Relaxed surfaces of Na3Au2Sn (Fd-3m)

Miller indices refer to the conventional cell with roughly a = 13.1 Å. A slab's termination, or an adsorbate's site, needn't be the most stable one. Unless it was free, the lattice is the bulk crystal's, which may come from another functional.

A (531) slab (40 Au, 60 Na and 20 Sn atoms), relaxed in r2SCAN with the first 47 atoms held:
120
Lattice="16.0865 0 0 -2.6811 15.8615 0 0 0 26.5531" pbc="T T F"
Au 13.405 1.294 11.218
Na 12.866 6.527 11.317
Na 0.539 1.177 11.432
Sn 6.703 3.852 11.374
Sn 14.746 3.852 11.374
Sn 13.405 11.783 11.374
Au 0 6.41 11.531
Au 6.126 1.035 11.692
Na 3.752 13.683 11.763
Au 4.403 8.127 11.85
Na 10.185 11.512 11.872
Na 9.653 8.156 12.204
Na 11.795 14.503 12.21
Na 3.752 2.807 12.318
Au 9.002 2.494 12.486
Sn 2.681 5.891 12.484
Au 12.447 9.289 12.483
Na 1.61 8.976 12.65
Na 11.795 3.627 12.765
Na 6.972 13.141 12.759
Na 11.263 0.271 13.097
Au 0.959 3.656 13.118
Na -1.071 13.961 13.205
Au -0.764 10.747 13.277
Au 5.362 5.372 13.438
Na 4.823 10.605 13.537
Sn 8.043 0 13.594
Sn -1.341 7.931 13.594
Sn 6.703 7.931 13.594
Na 8.582 5.256 13.652
Au 8.043 10.489 13.751
Au 14.169 5.114 13.912
Na 14.476 1.9 13.984
Au 12.447 12.206 14.07
Na 2.142 15.591 14.092
Na 6.433 2.72 14.43
Na 1.61 12.235 14.424
Na 11.795 6.885 14.539
Au 0.959 6.573 14.706
Sn 10.724 9.97 14.705
Au 4.403 13.368 14.703
Na 9.653 13.055 14.87
Na 1.61 1.358 14.979
Na 3.752 7.705 14.985
Na 3.22 4.35 15.317
Au 9.002 7.734 15.339
Na 9.653 2.178 15.425
Na 1.139 10.825 7.563
Na 1.374 0.746 7.7
Au 1.579 15.801 7.842
Na 9.063 11.648 8.24
Sn -0.037 13.639 8.177
Na 6.803 4.968 8.322
Au 6.435 10.138 8.362
Na 14.747 5.393 8.62
Na 8.586 8.123 8.695
Na 5.72 13.048 8.788
Au -1.477 11.384 8.899
Na 4.817 2.527 8.96
Au 15.406 2.44 9.051
Au 2.599 13.212 9.086
Sn 12.067 15.612 9.247
Sn 4.002 15.702 9.165
Sn 5.386 7.695 9.257
Au 7.952 2.334 9.43
Na 11.968 9.833 9.358
Na 2.22 7.326 9.612
Au 11.416 12.922 9.608
Na 9.05 14.77 9.822
Au 12.411 3.871 9.913
Na 1.626 4.082 9.94
Na 3.804 10.502 9.924
Sn 10.577 1.839 10.247
Na 9.652 4.901 10.19
Au -1.79 14.281 10.216
Au 4.425 5.202 10.286
Na -1.013 8.995 10.503
Na 0.949 15.524 10.672
Na 0.615 11.996 10.927
Au 6.311 15.362 10.863
Au 7.341 6.664 11.012
Na 6.995 9.914 11.089
Au 7.338 14.892 15.461
Sn -0.017 4.07 15.804
Sn -1.469 11.794 15.779
Sn 6.665 11.943 15.814
Na 12.766 14.657 15.78
Na 0.555 9.294 15.939
Au 13.335 9.339 15.872
Na 6.406 5.938 16.106
Au 5.992 9.205 16.2
Au 0.121 14.778 16.17
Au 7.046 0.539 16.345
Na 12.94 3.749 16.587
Na 14.479 6.774 16.607
Au 15.247 1.614 16.741
Na 12.456 0.487 16.867
Sn 2.807 14.074 16.9
Au 9.008 10.723 16.951
Na 3.662 10.976 17.053
Au 0.886 12.086 17.21
Na 11.775 11.802 17.35
Na 9.675 5.389 17.404
Na 4.32 1.144 17.468
Au 1.963 2.96 17.58
Na 11.12 8.559 17.644
Na 1.617 6.038 17.671
Au 5.404 13.453 17.759
Sn 9.26 0.114 17.929
Sn 7.977 8.191 17.882
Sn 1.168 0.286 18.025
Au 10.576 2.578 18.023
Au -1.817 13.403 17.971
Na 8.47 13.42 18.126
Na 7.573 2.809 18.406
Na 4.798 7.755 18.524
Na -1.255 10.46 18.618
Au 6.962 5.73 18.833
Na 6.613 10.892 18.885
Na 4.304 4.253 19.004

A (531) slab (40 Au, 60 Na and 20 Sn atoms), relaxed in r2SCAN with the first 52 atoms held:
120
Lattice="16.0865 0 0 -2.6811 15.8615 0 0 0 28.0322" pbc="T T F"
Na -1.61 10.058 11.742
Au -1.917 13.271 11.67
Au 15.128 4.502 11.828
Na 4.823 7.886 11.85
Na 4.291 4.531 12.182
Na 6.433 10.878 12.188
Na 11.795 15.043 12.297
Sn 13.405 2.266 12.463
Au 7.085 5.663 12.461
Au 0.959 14.73 12.464
Na 12.334 5.351 12.629
Na 6.433 0.001 12.743
Na 1.61 9.516 12.737
Au 11.683 0.03 13.097
Na 3.22 12.507 13.075
Na 9.653 10.336 13.184
Au 9.961 7.122 13.255
Au 0 1.747 13.416
Na -0.539 6.98 13.515
Na 3.22 1.631 13.63
Sn 1.341 4.305 13.573
Sn 9.384 4.305 13.573
Sn 0 12.236 13.573
Au 2.681 6.864 13.729
Au 8.807 1.489 13.891
Au 7.085 8.58 14.049
Na 6.433 14.136 13.962
Na 12.866 11.965 14.07
Na 12.334 8.609 14.402
Na -1.61 14.956 14.408
Na 6.433 3.26 14.517
Au 11.683 2.947 14.684
Sn 5.362 6.345 14.683
Au -0.959 9.742 14.681
Na 4.291 9.429 14.849
Na 14.476 4.08 14.963
Na 9.653 13.594 14.957
Na 13.944 0.724 15.295
Au 3.64 4.109 15.317
Na 1.61 14.414 15.404
Au 1.917 11.201 15.475
Au 8.043 5.825 15.636
Na 7.504 11.059 15.736
Sn 10.724 0.453 15.793
Sn 1.341 8.384 15.793
Sn 9.384 8.384 15.793
Na 11.263 5.709 15.85
Au 10.724 10.942 15.949
Au 0.764 5.567 16.111
Na 1.071 2.353 16.182
Na 7.504 0.182 16.291
Au -0.959 12.659 16.269
Na 2.571 15.819 7.489
Na 1.534 12.627 7.63
Na 9.325 12.869 7.972
Na 1.613 1.555 8.3
Au 4.422 13.602 8.289
Na 9.434 1.821 8.59
Na 12.99 14.787 8.872
Au 7.208 14.748 9.016
Na 0.412 9.403 9.08
Au 13.551 9.691 9.131
Sn 6.555 12.04 9.112
Sn -1.297 12.222 9.149
Au 0.055 14.791 9.096
Sn 0.043 3.997 9.366
Na 12.95 3.63 9.541
Au 6.245 9.411 9.736
Au 7.1 0.347 9.759
Na 12.353 0.407 9.872
Na 14.294 6.815 9.913
Na 3.684 10.913 9.855
Au 15.143 1.526 10.245
Au 8.921 10.724 10.302
Sn 2.588 14.023 10.302
Na 4.322 1.323 10.368
Na 11.758 11.837 10.416
Na 9.536 5.446 10.505
Na 11.109 8.548 10.493
Au 0.958 11.778 10.759
Na 1.676 6.208 10.919
Au 1.983 3.018 11.09
Na 7.517 2.942 11.231
Sn 1.367 0.179 11.287
Au 10.729 2.828 11.325
Au 5.367 13.502 11.308
Sn 9.41 0.277 11.404
Sn 8.024 8.123 11.369
Na 8.592 13.437 11.381
Na 4.367 12.541 16.546
Na 9.106 3.197 16.68
Na 14.513 7.251 16.842
Au 3.637 6.985 16.88
Sn 13.591 10.371 16.903
Au 7.089 13.69 17.101
Na 6.454 8.172 17.225
Na 12.365 13.52 17.247
Na 4.48 1.761 17.328
Au 11.73 8.242 17.385
Au 9.845 15.092 17.482
Na 5.846 4.98 17.577
Sn 2.657 4.501 17.827
Na 12.26 2.258 17.891
Sn 1.315 12.301 18.024
Au 2.711 14.779 18.014
Na -0.354 15.049 18.027
Na 3.256 9.642 18.094
Sn 9.448 12.454 18.113
Au 0.042 9.675 18.202
Au 8.84 9.732 18.192
Au 9.62 0.706 18.28
Na 9.384 6.772 18.545
Au 11.659 10.91 18.808
Na 1.166 7.028 18.862
Sn 5.264 14.502 19.033
Au 3.728 12.215 19.429
Na 6.643 11.46 19.462
Na -1.627 11.936 19.46
Na 13.56 8.706 19.72
Na 1.548 10.592 20.696

A (310) slab (40 Au, 60 Na and 20 Sn atoms), relaxed in r2SCAN:
120
Lattice="13.1345 0 0 0 20.7675 0 0 0 25.7953" pbc="T T F"
Sn 0.084 2.33 7.793
Au 10.558 2.768 7.827
Na 11.358 7.718 7.803
Na 8.335 18.104 7.785
Au 9.016 13.319 7.855
Na 11.104 20.642 8.284
Na 1.931 6.782 8.362
Na 8.383 10.454 8.415
Au 7.168 15.402 8.377
Na 4.706 17.174 8.421
Au 12.647 4.951 8.454
Na 5.365 20.638 8.657
Na 1.174 10.133 8.752
Sn 9.828 5.185 8.888
Sn 10.029 15.662 8.965
Na 4.981 3.435 9.247
Na 1.576 13.7 9.225
Na 11.485 12.843 9.34
Na 8.146 2.5 9.421
Au 7.135 5.499 9.642
Au 12.695 15.85 9.563
Sn 6.455 8.201 9.725
Na 5.065 13.744 9.677
Sn 0.112 18.615 9.667
Au 2.807 19.278 9.662
Au 3.75 8.847 9.768
Au 0.612 0.702 9.951
Au 9.297 7.836 9.961
Au 10.373 18.237 9.988
Na 1.661 3.766 10.11
Au 5.968 10.925 10.381
Na 11.521 2.81 10.606
Na 8.157 13.207 10.581
Na 2.28 16.557 10.75
Sn 3.293 1.055 10.801
Na 4.318 6.188 10.915
Na 12.127 6.322 10.902
Sn 3.211 11.364 10.927
Na 7.586 16.696 10.858
Na 11.415 9.582 11.118
Na 8.24 19.969 11.1
Au 6.119 1.324 11.211
Au 0.369 11.664 11.217
Na 4.998 19.142 11.6
Au 9.438 4.708 11.669
Na 1.546 8.683 11.73
Au 10.286 15.126 11.693
Sn 13.123 14.409 11.93
Na 11.541 20.325 11.905
Sn 6.591 4.067 11.999
Na 8.204 9.906 11.958
Au 2.858 13.974 12.071
Au 3.751 3.566 12.229
Au 12.573 17.401 12.193
Au 7.032 6.972 12.332
Na 1.638 19.497 12.467
Na 4.94 9.096 12.665
Na 1.055 2.077 12.898
Na 8.87 2.077 12.898
Sn 9.814 7.267 12.852
Na 5.518 12.461 12.898
Na 10.815 12.461 12.898
Sn 9.814 17.654 12.943
Na 4.94 15.825 13.131
Na 1.638 5.424 13.328
Au 7.032 17.949 13.464
Au 3.751 0.587 13.567
Au 12.573 7.52 13.602
Au 2.858 10.947 13.724
Sn 6.591 0.087 13.796
Na 8.204 15.015 13.838
Na 11.541 4.596 13.891
Sn 13.123 10.512 13.866
Au 10.286 9.795 14.102
Na 1.546 16.238 14.065
Au 9.438 20.213 14.126
Na 4.998 5.78 14.195
Au 6.119 2.83 14.584
Au 0.369 13.257 14.579
Na 8.24 4.952 14.695
Na 11.415 15.339 14.678
Na 7.586 8.225 14.937
Sn 3.211 13.557 14.868
Na 12.127 18.599 14.894
Na 4.318 18.733 14.88
Sn 3.293 3.099 14.994
Na 2.28 8.364 15.046
Na 11.521 1.343 15.189
Na 8.157 11.714 15.214
Au 5.968 13.996 15.415
Na 1.661 0.388 15.686
Au 0.612 3.452 15.844
Au 10.373 6.684 15.807
Au 9.297 17.085 15.835
Au 3.75 16.074 16.027
Au 2.807 5.643 16.133
Sn 0.112 6.306 16.129
Na 5.065 11.177 16.119
Sn 6.455 16.72 16.071
Au 12.695 9.071 16.233
Au 7.135 19.422 16.153
Na 8.146 1.654 16.375
Na 4.981 0.718 16.548
Na 11.485 12.078 16.456
Na 1.576 11.221 16.571
Sn 10.029 9.259 16.83
Sn 9.828 19.736 16.907
Na 1.174 14.788 17.044
Na 5.365 4.283 17.138
Au 12.647 19.97 17.341
Na 4.706 7.747 17.374
Au 7.168 9.519 17.418
Na 8.383 14.467 17.381
Na 1.931 18.139 17.434
Na 11.104 4.279 17.511
Au 9.016 11.602 17.941
Au 10.558 1.386 17.968
Sn 0.084 1.824 18.002
Na 8.335 6.817 18.011
Na 11.358 17.203 17.993

A (210) slab (32 Au, 48 Na and 16 Sn atoms), relaxed in r2SCAN with the first 34 atoms held:
96
Lattice="13.1345 0 0 -6.5673 14.6849 0 0 0 26.5679" pbc="T T F"
Na -4.925 11.309 11.225
Au 2.816 5.246 11.29
Na 4.925 10.423 11.52
Au 6.1 13.426 11.709
Na 5.586 3.671 11.815
Na 10.833 3.671 11.815
Au -0.468 8.602 11.922
Na -1.642 11.604 12.111
Au 2.816 2.096 12.341
Na 1.642 10.718 12.406
Sn 0 1.468 12.55
Sn -3.284 8.811 12.55
Na 4.925 6.903 12.693
Au 10.319 0.841 12.759
Na 8.209 6.018 12.989
Au 7.035 9.02 13.177
Na -4.265 13.951 13.284
Na 0.982 13.951 13.284
Au 0.468 4.196 13.391
Na 1.642 7.199 13.579
Au 3.751 12.375 13.809
Na -1.642 6.313 13.874
Sn 3.284 4.405 14.018
Sn 6.567 11.748 14.018
Na 8.209 2.498 14.162
Au -3.751 11.12 14.227
Na 4.925 1.612 14.457
Au 6.1 4.615 14.646
Na -0.982 9.545 14.752
Na 4.265 9.545 14.752
Au 6.1 14.476 14.859
Na 11.493 2.793 15.048
Na 1.642 1.907 15.343
Au 9.383 7.97 15.278
Na 1.288 1.821 7.352
Na 8.284 10.106 7.617
Au 7.119 7.359 7.787
Na 4.609 9.095 7.938
Sn 6.641 0.124 8.212
Au 3.887 0.619 8.245
Na 1.54 5.431 8.333
Sn -3.249 7.418 8.282
Na -1.634 4.662 8.474
Na -2.156 12.39 8.499
Au 2.673 14.016 8.623
Na 5.348 12.49 8.767
Na 4.983 5.588 8.975
Au -0.539 7.542 8.976
Au 5.982 2.61 9.183
Na 8.121 4.754 9.195
Au 2.742 10.916 9.539
Sn 3.234 2.947 9.64
Sn 0 10.233 9.632
Na 11.46 1.015 9.684
Au -2.825 9.703 9.8
Au 0.368 3.091 10.01
Na 1.621 0.08 10.068
Na 2.251 8.049 10.285
Au 0.398 12.944 10.319
Na 7.527 8.11 10.441
Na 8.28 1.404 10.629
Au 10.221 6.429 10.879
Na 4.903 0.339 11.046
Sn -0.032 5.795 11.099
Sn 3.318 13.214 11.148
Sn 6.528 7.353 15.491
Na -1.67 12.916 15.499
Sn 3.29 14.683 15.453
Au 3.696 6.742 15.66
Na 1.692 11.816 15.899
Na 0.989 5.086 16.147
Au 7.031 0.341 16.201
Na 8.843 5.217 16.344
Au 7.019 10.041 16.307
Na -5.056 13.055 16.67
Au 3.747 3.578 16.766
Sn 6.567 3.057 16.944
Sn -3.307 10.336 16.92
Na 4.928 12.113 16.873
Au 9.308 2.344 17.017
Na 1.591 8.401 17.15
Au -0.501 10.631 17.447
Na -1.553 7.695 17.614
Au 6.119 5.748 17.744
Na 11.846 0.72 17.821
Na 4.371 0.912 18.018
Na 4.941 8.64 18.033
Au 2.722 13.697 17.983
Sn 3.392 5.886 18.314
Na 8.103 7.972 18.302
Au -2.646 12.651 18.25
Sn 0.001 13.284 18.308
Na 11.237 4.168 18.592
Au 0.612 5.939 18.786
Na 1.757 3.209 18.975
Na 1.97 11.157 19.402
